Relaxed structures from a DFT study of H on Se's site in free-standing monolayer GaSe

They can include metastable forms and reference structures, such as a clean host or a free molecule. Learned potentials proposed many of the starting structures, and made any amorphous part.

A slab (Ga128HSe127, net moment 1 μB), relaxed in r2SCAN+rVV10:
256
Lattice="30.0046 0 0 -15.0023 25.9848 0 0 0 21" pbc="T T F"
Se -0.027 2.117 8.005
Se 26.245 2.165 8.132
Se -1.872 5.462 8.122
Se -13.098 24.86 8.095
Se 13.127 24.872 8.111
Se 3.723 2.152 8.187
Se 7.477 2.168 8.219
Se 11.236 2.17 8.24
Se 14.996 2.17 8.242
Se 18.755 2.171 8.228
Se 22.51 2.173 8.198
Se 1.849 5.402 8.197
Se 5.604 5.406 8.218
Se 9.357 5.407 8.242
Se 13.112 5.408 8.245
Se 16.866 5.41 8.234
Se 20.62 5.413 8.209
Se 24.373 5.422 8.171
Se 3.739 8.646 8.224
Se 7.487 8.648 8.239
Se 11.236 8.649 8.242
Se -3.753 8.684 8.174
Se 0.004 8.687 8.178
Se 14.988 8.65 8.235
Se 18.741 8.655 8.217
Se 22.496 8.665 8.193
Se -5.627 11.919 8.187
Se -1.871 11.929 8.191
Se 1.882 11.921 8.207
Se 5.621 11.898 8.232
Se 9.365 11.894 8.236
Se 13.114 11.893 8.23
Se 16.867 11.895 8.216
Se 20.623 11.904 8.2
Se 7.499 15.148 8.229
Se 11.243 15.14 8.221
Se 14.994 15.138 8.207
Se 18.751 15.142 8.194
Se -7.497 15.154 8.189
Se -3.743 15.168 8.194
Se 0.011 15.171 8.206
Se 3.759 15.164 8.22
Se -9.364 18.39 8.176
Se -5.614 18.408 8.192
Se -1.863 18.417 8.206
Se 1.887 18.416 8.217
Se 5.634 18.41 8.22
Se 9.376 18.397 8.214
Se 13.12 18.384 8.192
Se 16.879 18.383 8.177
Se -11.231 21.626 8.153
Se -7.485 21.649 8.184
Se 11.254 21.641 8.186
Se 15.002 21.625 8.153
Se -3.738 21.662 8.206
Se 0.011 21.665 8.219
Se 3.76 21.663 8.219
Se 7.508 21.656 8.206
Se -9.36 24.893 8.163
Se -5.618 24.907 8.204
Se -1.87 24.911 8.226
Se 1.882 24.911 8.227
Se 5.633 24.91 8.21
Se 9.379 24.901 8.168
Ga -1.841 3.253 9.202
Ga -14.983 25.953 9.233
Ga 1.774 3.187 9.267
Ga 24.402 3.256 9.333
Ga -3.751 6.509 9.314
Ga -0.016 6.522 9.339
Ga -5.63 9.754 9.344
Ga -1.876 9.76 9.341
Ga 20.63 16.231 9.347
Ga -7.497 19.484 9.344
Ga 15.004 19.47 9.333
Ga 18.76 19.469 9.327
Ga -9.372 22.729 9.327
Ga 9.39 22.744 9.347
Ga 13.141 22.734 9.316
Ga 16.888 22.712 9.29
Ga -11.258 25.949 9.311
Ga 11.276 25.979 9.294
Ga 11.25 -0.002 9.386
Ga 15.007 0.002 9.394
Ga 18.765 0.004 9.383
Ga 22.523 0.004 9.354
Ga 5.583 3.236 9.37
Ga 9.348 3.24 9.397
Ga 13.115 3.244 9.404
Ga 16.879 3.246 9.396
Ga 20.641 3.25 9.375
Ga 3.721 6.472 9.378
Ga 7.474 6.481 9.397
Ga 11.233 6.486 9.405
Ga 14.991 6.488 9.4
Ga 18.749 6.492 9.382
Ga 22.504 6.499 9.351
Ga 5.609 9.73 9.393
Ga 9.361 9.731 9.401
Ga 13.114 9.732 9.397
Ga 16.869 9.735 9.384
Ga 20.623 9.741 9.364
Ga 1.869 9.755 9.365
Ga -7.504 12.992 9.353
Ga -3.751 13.003 9.351
Ga 0.004 13.004 9.362
Ga 3.751 12.999 9.381
Ga 7.493 12.984 9.393
Ga 11.242 12.98 9.391
Ga 14.994 12.979 9.379
Ga 18.748 12.982 9.364
Ga -5.624 16.243 9.352
Ga -1.87 16.25 9.362
Ga 5.63 16.246 9.384
Ga 9.376 16.236 9.383
Ga 13.123 16.227 9.368
Ga 16.876 16.226 9.353
Ga 1.883 16.25 9.375
Ga -3.744 19.494 9.362
Ga 0.009 19.498 9.375
Ga 3.761 19.498 9.38
Ga 7.51 19.495 9.375
Ga 11.257 19.484 9.359
Ga -5.621 22.738 9.359
Ga -1.868 22.743 9.378
Ga 1.886 22.745 9.384
Ga 5.64 22.745 9.373
Ga -7.506 25.976 9.357
Ga -1.644 3.391 11.648
Ga 0.14 0.003 11.668
Ga 26.337 0.041 11.722
Ga 1.484 3.145 11.7
Ga -3.757 6.523 11.747
Ga 16.895 22.695 11.722
Ga -11.27 25.966 11.744
Ga 15.01 0.001 11.826
Ga 18.78 0.005 11.815
Ga 22.555 0.015 11.786
Ga 5.498 3.228 11.8
Ga 9.318 3.235 11.83
Ga 13.109 3.241 11.837
Ga 16.89 3.245 11.829
Ga 20.676 3.251 11.808
Ga 24.485 3.263 11.765
Ga 3.683 6.437 11.811
Ga -0.015 6.544 11.774
Ga 7.456 6.472 11.83
Ga 11.227 6.482 11.838
Ga 14.994 6.487 11.832
Ga 18.758 6.491 11.814
Ga 22.513 6.496 11.784
Ga 5.596 9.719 11.826
Ga 9.355 9.729 11.834
Ga 13.115 9.733 11.83
Ga 16.873 9.737 11.816
Ga 20.628 9.742 11.796
Ga -5.63 9.759 11.776
Ga -1.878 9.764 11.774
Ga 1.867 9.758 11.797
Ga -7.502 12.995 11.786
Ga -3.754 13.004 11.783
Ga 0.001 13.004 11.795
Ga 3.749 13.001 11.813
Ga 7.491 12.985 11.826
Ga 11.243 12.984 11.823
Ga 14.997 12.984 11.811
Ga 18.751 12.986 11.796
Ga -9.375 16.233 11.779
Ga -5.626 16.245 11.784
Ga 9.381 16.246 11.815
Ga 13.126 16.235 11.801
Ga 16.877 16.231 11.785
Ga -1.872 16.25 11.794
Ga 1.882 16.252 11.808
Ga 5.633 16.252 11.816
Ga -7.501 19.487 11.776
Ga -3.748 19.494 11.794
Ga 0.009 19.498 11.807
Ga 3.765 19.502 11.812
Ga 7.521 19.508 11.807
Ga 11.273 19.507 11.792
Ga 15.006 19.477 11.765
Ga 18.761 19.468 11.759
Ga -9.38 22.736 11.76
Ga -5.627 22.739 11.791
Ga -1.871 22.742 11.811
Ga 1.891 22.746 11.816
Ga 5.654 22.753 11.805
Ga 9.416 22.77 11.78
Ga 13.176 22.778 11.75
Ga -7.519 25.978 11.789
Ga -3.759 25.981 11.818
H 0.44 1.557 12.221
Se 26.474 2.222 12.83
Se 3.525 2.156 12.853
Se 22.594 2.181 12.938
Se 1.768 5.324 12.918
Se 24.406 5.422 12.928
Se -1.883 5.463 12.921
Se -3.754 8.678 12.927
Se 22.513 8.662 12.945
Se -5.626 11.918 12.945
Se -1.881 11.923 12.944
Se -7.5 15.159 12.945
Se -3.752 15.166 12.948
Se 18.756 15.156 12.947
Se -9.374 18.398 12.934
Se -5.628 18.41 12.945
Se 13.139 18.408 12.949
Se 16.883 18.403 12.93
Se -11.246 21.631 12.911
Se 15.021 21.649 12.908
Se -7.511 21.654 12.934
Se 11.301 21.695 12.927
Se -13.104 24.835 12.899
Se -9.4 24.899 12.929
Se 9.462 24.949 12.92
Se 13.234 24.986 12.868
Se 7.406 2.151 12.956
Se 11.214 2.159 12.982
Se 15.004 2.165 12.987
Se 18.791 2.171 12.972
Se 5.563 5.381 12.978
Se 9.339 5.399 12.991
Se 13.113 5.408 12.995
Se 16.884 5.413 12.984
Se 20.649 5.417 12.963
Se 3.705 8.623 12.964
Se 7.471 8.641 12.989
Se -0.011 8.69 12.951
Se 11.235 8.652 12.993
Se 14.999 8.657 12.986
Se 18.759 8.66 12.968
Se 1.87 11.92 12.965
Se 5.609 11.897 12.978
Se 9.366 11.901 12.987
Se 13.123 11.905 12.981
Se 16.879 11.907 12.968
Se 20.632 11.909 12.953
Se 0.001 15.168 12.959
Se 3.755 15.168 12.973
Se 7.503 15.161 12.977
Se 11.254 15.157 12.973
Se 15.005 15.156 12.959
Se -1.873 18.414 12.958
Se 1.885 18.418 12.968
Se 5.644 18.423 12.971
Se 9.398 18.425 12.963
Se -3.754 21.657 12.958
Se 0.009 21.662 12.97
Se 3.776 21.67 12.97
Se 7.543 21.683 12.954
Se -5.644 24.9 12.961
Se -1.876 24.904 12.978
Se 1.897 24.91 12.978
Se 5.674 24.921 12.96

A slab (Ga72HSe71, charge -1), relaxed in rev-vdW-DF2:
144
Lattice="22.7553 0 0 -11.3777 19.7067 0 0 0 21" pbc="T T F"
Se 0 2.112 8.04
Se 3.75 2.182 8.118
Se 19.006 2.182 8.119
Se -1.864 5.493 8.087
Se 1.864 5.493 8.087
Se 5.662 5.455 8.137
Se 17.094 5.455 8.137
Se 7.573 8.73 8.125
Se 11.377 8.725 8.13
Se 15.182 8.73 8.125
Se -3.781 8.763 8.112
Se 0 8.798 8.104
Se 3.781 8.763 8.112
Se -5.68 12.035 8.106
Se 5.68 12.035 8.106
Se 9.475 12.007 8.108
Se 13.28 12.007 8.108
Se -1.897 12.076 8.11
Se 1.897 12.076 8.11
Se -7.577 15.303 8.102
Se -3.797 15.349 8.123
Se 3.797 15.349 8.124
Se 7.577 15.303 8.103
Se 11.378 15.284 8.092
Se 0 15.359 8.126
Se -9.487 18.571 8.089
Se -5.704 18.62 8.126
Se -1.903 18.634 8.139
Se 1.903 18.634 8.139
Se 5.705 18.62 8.126
Se 9.488 18.571 8.09
Se 7.552 2.198 8.169
Se 11.378 2.198 8.171
Se 15.203 2.198 8.169
Se 9.471 5.455 8.153
Se 13.284 5.455 8.153
Ga 7.561 -0.001 9.322
Ga 11.378 0.002 9.329
Ga 15.195 -0.001 9.322
Ga -1.822 3.277 9.318
Ga 1.823 3.277 9.318
Ga 5.611 3.263 9.329
Ga 9.458 3.271 9.343
Ga 13.297 3.271 9.343
Ga 17.145 3.263 9.329
Ga 7.555 6.543 9.314
Ga 11.378 6.541 9.322
Ga 15.2 6.542 9.314
Ga -3.746 6.559 9.284
Ga 0 6.599 9.295
Ga 3.746 6.558 9.285
Ga -5.676 9.845 9.289
Ga 5.676 9.845 9.29
Ga 9.473 9.823 9.297
Ga 13.282 9.823 9.297
Ga -1.893 9.88 9.283
Ga 1.893 9.88 9.284
Ga 7.581 13.119 9.282
Ga 11.378 13.105 9.278
Ga 15.174 13.119 9.281
Ga -3.799 13.155 9.29
Ga 0 13.164 9.292
Ga 3.799 13.155 9.29
Ga -5.707 16.433 9.296
Ga -1.903 16.443 9.307
Ga 1.903 16.443 9.307
Ga 5.707 16.433 9.297
Ga 9.485 16.397 9.271
Ga 13.27 16.397 9.27
Ga -7.63 19.7 9.295
Ga 7.63 19.7 9.296
Ga 11.378 19.668 9.319
Ga -3.743 6.577 11.742
Ga 3.742 6.577 11.743
Ga -5.676 9.852 11.746
Ga -1.902 9.906 11.741
Ga 1.902 9.906 11.741
Ga 5.676 9.852 11.746
Ga 7.579 13.113 11.738
Ga 11.378 13.092 11.735
Ga 15.176 13.112 11.738
Ga -3.805 13.169 11.748
Ga 3.806 13.169 11.748
Ga 9.482 16.364 11.726
Ga 13.274 16.363 11.725
Ga 3.69 0.021 11.756
Ga 7.54 0.01 11.778
Ga 11.378 0.007 11.786
Ga 15.216 0.01 11.779
Ga 19.066 0.021 11.756
Ga 5.478 3.262 11.79
Ga 9.428 3.27 11.801
Ga 13.327 3.27 11.801
Ga 17.277 3.262 11.79
Ga -1.322 3.387 11.771
Ga 1.32 3.386 11.77
Ga 7.544 6.535 11.772
Ga 11.378 6.537 11.78
Ga 15.211 6.534 11.772
Ga 0 6.678 11.766
Ga 9.471 9.817 11.754
Ga 13.284 9.817 11.754
Ga 0 13.176 11.75
Ga -5.722 16.448 11.755
Ga 5.723 16.448 11.756
Ga -1.907 16.452 11.765
Ga 1.908 16.452 11.765
Ga 11.378 19.628 11.792
H 0.001 1.301 12.558
Se 3.457 2.223 12.867
Se 7.473 2.198 12.943
Se 15.283 2.199 12.943
Se 19.298 2.224 12.867
Se 5.623 5.468 12.941
Se 17.132 5.469 12.94
Se 7.564 8.74 12.931
Se 11.378 8.737 12.937
Se 15.192 8.74 12.93
Se -3.779 8.782 12.918
Se 3.779 8.782 12.918
Se 0 8.863 12.934
Se -5.684 12.04 12.925
Se 5.684 12.04 12.926
Se 9.475 12.01 12.918
Se 13.28 12.01 12.918
Se -1.904 12.093 12.925
Se 1.904 12.093 12.926
Se -7.586 15.286 12.92
Se 7.587 15.286 12.921
Se 11.378 15.267 12.908
Se -3.813 15.357 12.929
Se 0 15.361 12.935
Se 3.813 15.357 12.929
Se -9.483 18.497 12.933
Se 9.484 18.497 12.933
Se -5.75 18.64 12.931
Se 5.75 18.641 12.931
Se 11.378 2.195 12.959
Se 9.46 5.467 12.96
Se 13.296 5.467 12.96
Se -1.859 5.564 12.95
Se 1.859 5.563 12.951
Se -1.917 18.634 12.953
Se 1.917 18.634 12.953

A slab (Ga128HSe127, charge -1), relaxed in r2SCAN+rVV10:
256
Lattice="30.0046 0 0 -15.0023 25.9848 0 0 0 21" pbc="T T F"
Se 0 2.102 8.057
Se 3.7 2.162 8.146
Se 26.303 2.162 8.144
Se -1.848 5.434 8.11
Se 1.848 5.434 8.111
Se -3.742 8.674 8.136
Se 0 8.704 8.123
Se 3.742 8.674 8.137
Se -5.621 11.914 8.139
Se -1.876 11.944 8.129
Se 1.876 11.944 8.129
Se 5.621 11.914 8.139
Se 11.245 15.129 8.136
Se 15.002 15.123 8.135
Se 18.76 15.129 8.136
Se -7.495 15.152 8.138
Se -3.751 15.182 8.139
Se 0 15.19 8.14
Se 3.751 15.182 8.14
Se 7.495 15.152 8.139
Se -9.366 18.389 8.128
Se -5.625 18.422 8.147
Se 5.626 18.422 8.147
Se 9.366 18.389 8.129
Se 13.121 18.371 8.118
Se 16.884 18.371 8.117
Se -11.241 21.626 8.118
Se 11.241 21.626 8.118
Se 15.002 21.613 8.102
Se -13.13 24.861 8.102
Se -9.394 24.906 8.15
Se 13.129 24.861 8.102
Se 7.454 2.174 8.2
Se 11.227 2.171 8.204
Se 15.002 2.171 8.206
Se 18.778 2.171 8.203
Se 22.55 2.173 8.199
Se 5.597 5.399 8.166
Se 9.356 5.4 8.189
Se 13.119 5.399 8.197
Se 16.885 5.399 8.197
Se 20.649 5.4 8.188
Se 24.407 5.399 8.165
Se 7.488 8.644 8.162
Se 11.243 8.636 8.175
Se 15.002 8.634 8.179
Se 18.761 8.636 8.174
Se 22.516 8.644 8.162
Se 9.368 11.887 8.151
Se 13.123 11.878 8.156
Se 16.881 11.877 8.156
Se 20.636 11.887 8.151
Se -1.875 18.435 8.151
Se 1.876 18.435 8.152
Se -7.505 21.664 8.153
Se -3.754 21.677 8.165
Se 0 21.682 8.17
Se 3.755 21.678 8.166
Se 7.505 21.664 8.154
Se -5.641 24.918 8.174
Se -1.881 24.922 8.187
Se 1.881 24.921 8.187
Se 5.641 24.918 8.174
Se 9.394 24.906 8.15
Ga 7.466 -0.001 9.335
Ga 11.232 0.002 9.35
Ga 18.773 0.002 9.349
Ga 22.539 -0.001 9.335
Ga -1.801 3.246 9.322
Ga 1.799 3.246 9.323
Ga 5.536 3.232 9.344
Ga 24.469 3.233 9.343
Ga -3.705 6.493 9.293
Ga 0 6.528 9.294
Ga 3.705 6.493 9.294
Ga 7.461 6.477 9.331
Ga 11.231 6.476 9.347
Ga 18.774 6.477 9.347
Ga 22.544 6.477 9.331
Ga -5.61 9.745 9.303
Ga 5.61 9.745 9.304
Ga 9.36 9.724 9.321
Ga 13.12 9.719 9.329
Ga 16.884 9.718 9.329
Ga 20.644 9.724 9.321
Ga -1.871 9.771 9.287
Ga 1.871 9.771 9.287
Ga -7.495 12.987 9.301
Ga -3.751 13.011 9.295
Ga 0 13.018 9.292
Ga 3.751 13.011 9.295
Ga 7.495 12.987 9.302
Ga 11.245 12.969 9.306
Ga 15.002 12.965 9.307
Ga 18.76 12.969 9.306
Ga 9.374 16.229 9.293
Ga 13.124 16.215 9.287
Ga 16.88 16.215 9.287
Ga 20.631 16.229 9.293
Ga -5.629 16.253 9.3
Ga -1.877 16.264 9.302
Ga 1.877 16.265 9.302
Ga 5.63 16.253 9.3
Ga -7.51 19.496 9.301
Ga -3.755 19.508 9.313
Ga 0 19.511 9.317
Ga 3.756 19.508 9.314
Ga 7.51 19.496 9.302
Ga 11.25 19.469 9.279
Ga 15.002 19.46 9.269
Ga 18.754 19.469 9.279
Ga -9.397 22.743 9.301
Ga 9.398 22.743 9.301
Ga 13.13 22.71 9.264
Ga 16.874 22.71 9.264
Ga -5.64 22.751 9.324
Ga -1.881 22.753 9.334
Ga 1.881 22.753 9.335
Ga 5.641 22.751 9.325
Ga -11.3 25.978 9.3
Ga 11.299 25.979 9.299
Ga 15.002 25.95 9.299
Ga 15.002 0.003 9.353
Ga 9.329 3.239 9.36
Ga 13.111 3.238 9.362
Ga 16.894 3.238 9.361
Ga 20.675 3.239 9.358
Ga 15.002 6.475 9.35
Ga 3.642 0.02 11.733
Ga 26.363 0.021 11.733
Ga -1.295 3.352 11.738
Ga 1.294 3.351 11.739
Ga -3.697 6.511 11.724
Ga 3.697 6.511 11.725
Ga 0 6.601 11.738
Ga -5.608 9.755 11.734
Ga -1.877 9.794 11.718
Ga 1.877 9.794 11.719
Ga 5.608 9.755 11.734
Ga -7.495 12.991 11.733
Ga -3.753 13.02 11.726
Ga 0 13.025 11.724
Ga 3.754 13.02 11.727
Ga 7.495 12.991 11.733
Ga 11.244 12.971 11.738
Ga 15.002 12.969 11.738
Ga 18.761 12.971 11.737
Ga 9.375 16.228 11.724
Ga 13.124 16.213 11.718
Ga 16.88 16.213 11.718
Ga 20.63 16.228 11.724
Ga -5.633 16.257 11.731
Ga -1.878 16.266 11.733
Ga 1.879 16.266 11.734
Ga 5.633 16.257 11.731
Ga 15.003 19.448 11.699
Ga -7.517 19.5 11.733
Ga -3.759 19.507 11.745
Ga 0 19.51 11.749
Ga 3.76 19.508 11.745
Ga 7.518 19.5 11.733
Ga 11.25 19.46 11.71
Ga 18.756 19.459 11.71
Ga 13.129 22.678 11.693
Ga 16.878 22.678 11.693
Ga -9.415 22.754 11.734
Ga 9.415 22.754 11.735
Ga 15.003 25.905 11.744
Ga 7.438 0.006 11.765
Ga 11.22 0.002 11.782
Ga 15.002 0.001 11.785
Ga 18.785 0.001 11.78
Ga 22.566 0.006 11.765
Ga 5.391 3.228 11.777
Ga 9.282 3.238 11.792
Ga 13.099 3.237 11.794
Ga 16.905 3.237 11.793
Ga 20.723 3.238 11.79
Ga 24.614 3.229 11.776
Ga 7.443 6.47 11.763
Ga 11.222 6.476 11.779
Ga 15.002 6.476 11.782
Ga 18.782 6.476 11.779
Ga 22.561 6.47 11.763
Ga 9.355 9.725 11.753
Ga 13.119 9.722 11.76
Ga 16.886 9.722 11.76
Ga 20.65 9.725 11.752
Ga -5.65 22.754 11.756
Ga -1.884 22.751 11.766
Ga 1.884 22.751 11.766
Ga 5.651 22.754 11.757
H 0.001 1.283 12.506
Se 3.398 2.194 12.832
Se 26.607 2.195 12.831
Se 7.358 2.171 12.912
Se 11.196 2.166 12.94
Se 15.002 2.167 12.943
Se 18.808 2.167 12.937
Se 22.646 2.172 12.912
Se 5.549 5.411 12.91
Se 9.331 5.41 12.936
Se 13.112 5.409 12.942
Se 16.893 5.408 12.941
Se 20.673 5.41 12.935
Se 24.456 5.412 12.91
Se -1.837 5.498 12.901
Se 1.836 5.498 12.902
Se -3.734 8.694 12.883
Se 3.733 8.694 12.883
Se 7.47 8.655 12.904
Se 11.235 8.652 12.921
Se 15.002 8.652 12.925
Se 18.77 8.652 12.922
Se 22.535 8.655 12.904
Se 0 8.761 12.892
Se -5.618 11.926 12.892
Se 5.618 11.926 12.892
Se 9.364 11.9 12.899
Se 13.122 11.896 12.903
Se 16.882 11.896 12.903
Se 20.641 11.9 12.899
Se -1.878 11.958 12.887
Se 1.878 11.958 12.887
Se 11.248 15.14 12.886
Se 15.002 15.137 12.884
Se 18.757 15.14 12.886
Se -7.5 15.157 12.889
Se -3.755 15.184 12.89
Se 0 15.189 12.889
Se 3.755 15.184 12.89
Se 7.5 15.158 12.89
Se -9.378 18.386 12.885
Se -5.638 18.42 12.894
Se -1.88 18.426 12.902
Se 1.88 18.426 12.902
Se 5.638 18.421 12.894
Se 9.379 18.387 12.886
Se 13.126 18.374 12.869
Se 16.879 18.373 12.869
Se -11.257 21.604 12.876
Se 11.259 21.605 12.876
Se 15.003 21.593 12.857
Se -7.53 21.663 12.894
Se -3.767 21.667 12.913
Se 0 21.669 12.919
Se 3.767 21.667 12.913
Se 7.531 21.664 12.895
Se -13.136 24.786 12.882
Se 13.136 24.786 12.881
Se -9.449 24.919 12.895
Se -5.669 24.911 12.926
Se -1.889 24.911 12.935
Se 1.89 24.911 12.935
Se 5.669 24.912 12.926
Se 9.45 24.92 12.895
